Relaxed structures: amorphous Si oxynitride with 43% N

A learned potential made each cell by melting and quenching, and DFT then relaxed it at 0 K.

A cell of the glass, with its volume free (N26O35Si37), relaxed in r2SCAN+rVV10:
98
Lattice="11.0463 0 0 0 11.0463 0 0 0 11.0463" pbc="T T T"
Si 7.708 0.223 0.076
Si 0.394 7.186 0.249
N 4.615 8.222 0.282
Si 2.788 2.466 0.675
N 0.217 5.435 0.707
Si 5.261 6.7 0.689
Si 3.039 8.698 0.678
O 1.89 7.526 0.829
N 10.182 8.042 0.876
N 6.191 0.349 0.963
O 4.077 5.619 0.954
Si 5.153 1.73 1.223
N 6.471 3.148 1.189
N 3.371 1.03 1.359
Si 9.783 4.769 1.378
N 8.302 10.259 1.457
Si 9.092 8.785 1.714
O 2.853 3.554 1.896
O 6.188 6.746 2.009
O 3.165 9.499 2.052
O 9.842 3.289 2.196
Si 3.566 4.906 2.346
Si 6.887 10.684 2.342
Si 2.826 10.995 2.589
Si 6.16 3.422 2.829
N 5.202 2.044 2.919
N 9.167 5.445 2.882
O 8.267 8.094 2.898
O 1.224 10.865 2.922
O 2.561 5.896 3.134
N 5.033 4.664 3.237
Si 5.715 6.174 3.48
Si 9.103 3.813 3.616
O 7.522 3.419 3.695
Si 8.407 6.689 3.736
N 6.378 10.752 3.897
N 3.617 0.123 4.137
Si 5.079 0.967 4.149
O 4.702 7.147 4.212
O 7.044 6.103 4.343
O 0.339 6.811 4.265
O 10.496 9.256 4.322
Si 0.608 10.434 4.368
Si 1.765 6.073 4.543
O 11.006 0.768 4.865
O 8.45 0.615 5.024
N 9.687 3.218 5.121
O 1.672 4.592 5.134
O 9.013 7.17 5.155
Si 10.458 7.82 5.153
Si 9.715 1.491 5.437
Si 6.973 0.242 5.537
N 1.742 9.8 5.46
N 5.731 1.444 5.647
Si 3.373 10.3 5.624
N 2.463 7.16 5.675
Si 4.155 7.325 5.724
N 4.436 8.943 6.037
N 3.231 2.712 6.384
Si 2.058 3.831 6.549
Si 1.571 8.41 6.463
O 4.717 6.236 6.823
N 10.988 7.912 6.777
Si 4.406 1.704 6.873
Si 10.042 3.289 6.884
N 6.896 10.316 6.937
N 4.015 0.024 7.048
O 9.717 1.68 7.054
O 0.563 3.43 7.079
Si 5.216 9.818 7.269
O 2.394 5.073 7.613
O 2.108 9 7.845
O 9.065 4.067 7.932
Si 3.769 5.731 8.094
O 5.079 2.03 8.335
O 8.95 8.826 8.305
Si 10.222 7.736 8.376
Si 7.5 9.577 8.399
N 5.852 8.9 8.633
O 9.311 6.452 8.846
O 4.508 4.591 8.993
N 3.528 7.154 9.058
Si 2.136 8.222 9.241
O 0.033 4.607 9.307
Si 9.473 4.905 9.278
Si 5.149 3.195 9.413
N 0.526 7.618 9.548
O 6.726 3.366 9.678
Si 5.03 7.827 9.677
O 7.716 10.522 9.721
O 6.015 6.588 10.266
O 2.534 9.389 10.327
Si 0.787 4.236 10.65
N 1.572 2.847 10.695
O 4.377 2.578 10.851
N 8.868 4.426 10.909
O 8.345 1.693 10.952
Si 7.626 3.196 11.018

A cell of the glass, with its volume free (N28O36Si39), relaxed in r2SCAN+rVV10:
103
Lattice="10.7405 0 0 0 10.7405 0 0 0 10.7405" pbc="T T T"
O 2.145 7.913 0.043
Si 9.645 2.982 0.349
Si 6.328 9.085 0.307
O 8.324 5.908 0.457
Si 3.645 7.476 0.49
Si 9.914 5.817 0.663
O 6.117 4.559 0.808
N 4.734 8.773 0.824
O 10.001 9.999 0.767
O 10.726 1.875 0.889
Si 0.481 0.32 1.051
O 2.816 2.473 1.21
N 8.102 0.986 1.301
Si 7.488 5.025 1.506
N 8.528 3.593 1.625
N 7.468 8.843 1.605
Si 8.61 10.103 1.626
O 10.332 5.869 2.225
N 3.529 7.121 2.221
Si 8.228 2.172 2.526
Si 4.345 8.634 2.506
O 7.097 6.144 2.648
Si 2.592 3.085 2.691
O 3.441 4.473 2.729
N 0.888 0.172 2.798
O 3.489 9.932 2.893
Si 7.094 7.773 2.985
O 1.039 3.411 3.109
O 6.725 2.166 3.156
O 9.024 10.165 3.159
Si 3.186 5.944 3.41
O 5.627 8.335 3.431
Si 2.443 0.217 3.57
N 3.077 1.82 3.739
N 9.532 1.95 3.697
Si 10.177 0.324 3.838
Si 0.071 6.095 3.755
O 1.655 5.948 3.91
O 10.568 7.682 4.073
Si 10.662 3.155 4.269
O 7.942 7.874 4.354
O 7.598 3.815 4.735
N 10.063 4.773 4.728
Si 6.785 2.401 4.756
O 4.046 6.197 4.819
O 2.255 10.43 5.091
Si 3.576 2.397 5.277
O 3.192 3.95 5.325
Si 10.61 8.609 5.423
N 10.039 10.261 5.387
N 7.333 0.947 5.517
N 5.244 2.211 5.505
O 0.539 2.328 5.559
Si 8.619 4.684 5.697
Si 4.126 5.079 6.019
Si 8.089 7.733 5.985
N 4.773 10.077 5.951
O 1.325 8.41 6.065
Si 5.765 0.767 6.219
Si 8.555 0.007 6.272
O 5.647 4.709 6.358
N 7.8 6.088 6.379
O 9.645 7.822 6.434
Si 3.18 10.666 6.425
N 2.835 1.659 6.634
N 7.535 9.26 6.664
Si 1.157 2.126 7.097
N 8.224 3.783 7.218
Si 5.883 9.374 7.205
O 9.125 1.099 7.384
Si 6.926 4.945 7.356
O 3.526 5.002 7.541
O 2.943 7.352 7.643
Si 1.869 8.519 7.561
O 5.568 7.863 7.779
N 5.852 0.301 7.887
N 0.094 3.345 7.901
N 2.724 9.934 7.916
Si 9.196 2.616 8.066
O 0.998 1 8.292
Si 3.077 6.084 8.629
O 0.688 8.361 8.655
N 6.329 5.276 8.914
Si 2.218 0.309 9.154
N 1.512 5.784 9.226
Si 5.747 6.912 9.152
Si 0.758 4.225 9.257
Si 5.352 0.892 9.389
N 3.664 1.185 9.633
O 1.872 3.124 9.64
N 8.826 2.253 9.741
N 6.189 2.352 9.89
N 4.204 6.616 9.851
Si 0.964 7.317 9.853
O 6.695 7.862 10.023
O 4.163 3.914 10.076
Si 5.777 4.016 10.057
N 6.464 10.651 10.348
Si 3.195 2.667 10.394
Si 7.495 1.362 10.483
N 10.429 4.403 10.576
O 1.578 10.715 10.634
O 10.385 7.172 10.702

A cell of the glass, with its volume free (N26O35Si37), relaxed in r2SCAN+rVV10:
98
Lattice="10.5459 0 0 0 10.5459 0 0 0 10.5459" pbc="T T T"
O 2.455 9.283 0.039
Si 1.199 3.756 0.158
N 0.186 0.247 0.371
N 10.166 3.015 0.351
Si 3.236 7.99 0.641
O 6.597 8.383 0.579
Si 9.501 4.502 0.916
O 2.25 6.736 0.966
O 0.531 5.11 1.053
O 8.339 1.111 1.227
Si 0.481 1.729 1.302
N 1.895 2.741 1.385
N 5.816 6.016 1.426
N 6.412 3.028 1.485
Si 9.482 10.534 1.561
Si 7.039 9.168 1.943
N 8.764 9.065 1.99
Si 1.293 6.129 2.107
Si 7.183 1.675 2.24
Si 5.696 4.442 2.232
N 3.959 8.161 2.166
N 6.33 0.181 2.426
O 8.94 4.393 2.405
O 4.245 3.721 2.533
O 0.193 7.156 2.618
Si 5.296 7.147 2.723
N 10.438 0.916 2.755
Si 2.685 3.361 2.771
O 1.847 9.705 3.073
N 2.063 5.026 3.207
Si 9.441 7.982 3.249
N 6.277 8.434 3.307
Si 3.094 8.79 3.494
O 6.639 4.6 3.636
N 7.757 2.342 3.75
O 2.574 2.057 3.785
Si 8.233 4.039 3.823
N 4.728 5.998 3.838
N 8.386 6.987 3.948
Si 5.694 9.979 3.86
Si 0.563 10.343 3.879
O 10.086 9.146 4.205
Si 3.09 5.953 4.281
O 2.534 7.49 4.346
O 4.143 9.727 4.305
O 6.24 0.429 5.048
Si 6.788 1.973 5.104
Si 5.281 4.864 5.142
N 8.901 4.752 5.234
Si 2.208 1.524 5.308
N 5.425 3.075 5.439
Si 7.958 6.41 5.396
N 1.082 0.239 5.491
N 3.519 5.079 5.686
O 1.673 2.94 5.845
N 6.436 5.724 6.041
O 3.542 1.138 6.133
O 7.722 2.097 6.379
Si 2.312 4.239 6.488
O 0.777 8.148 6.465
Si 9.892 4.396 6.602
N 0.916 5.243 6.648
Si 4.577 2.243 6.675
N 7.797 7.601 6.74
Si 0.493 9.728 6.829
O 10.109 2.761 6.88
O 9.417 9.865 6.992
Si 6.372 6.821 7.343
Si 0.997 6.82 7.374
O 4.914 7.566 7.385
O 3.502 3.266 7.516
Si 8.643 2.634 7.58
O 5.558 1.585 7.744
Si 8.254 8.95 7.669
N 8.673 4.362 7.898
O 6.958 9.907 8.021
O 2.371 7.123 8.165
O 10.304 6.651 8.381
O 1.055 9.919 8.386
O 4.25 5.339 8.547
Si 3.92 6.932 8.508
Si 6.747 0.845 8.594
O 8.229 1.56 8.701
N 6.688 6.37 9.02
Si 3.525 4.001 9.063
Si 7.795 5.058 9.173
O 8.62 8.402 9.17
N 1.939 4.186 9.35
O 6.914 3.769 9.614
Si 9.609 7.232 9.715
N 4.372 7.5 10.031
Si 0.953 9.573 10.013
O 6.158 1.162 10.083
O 4.44 3.165 10.08
Si 5.968 2.746 10.431
N 8.87 5.729 10.411
O 0.198 8.149 10.418
Si 5.957 7 10.496
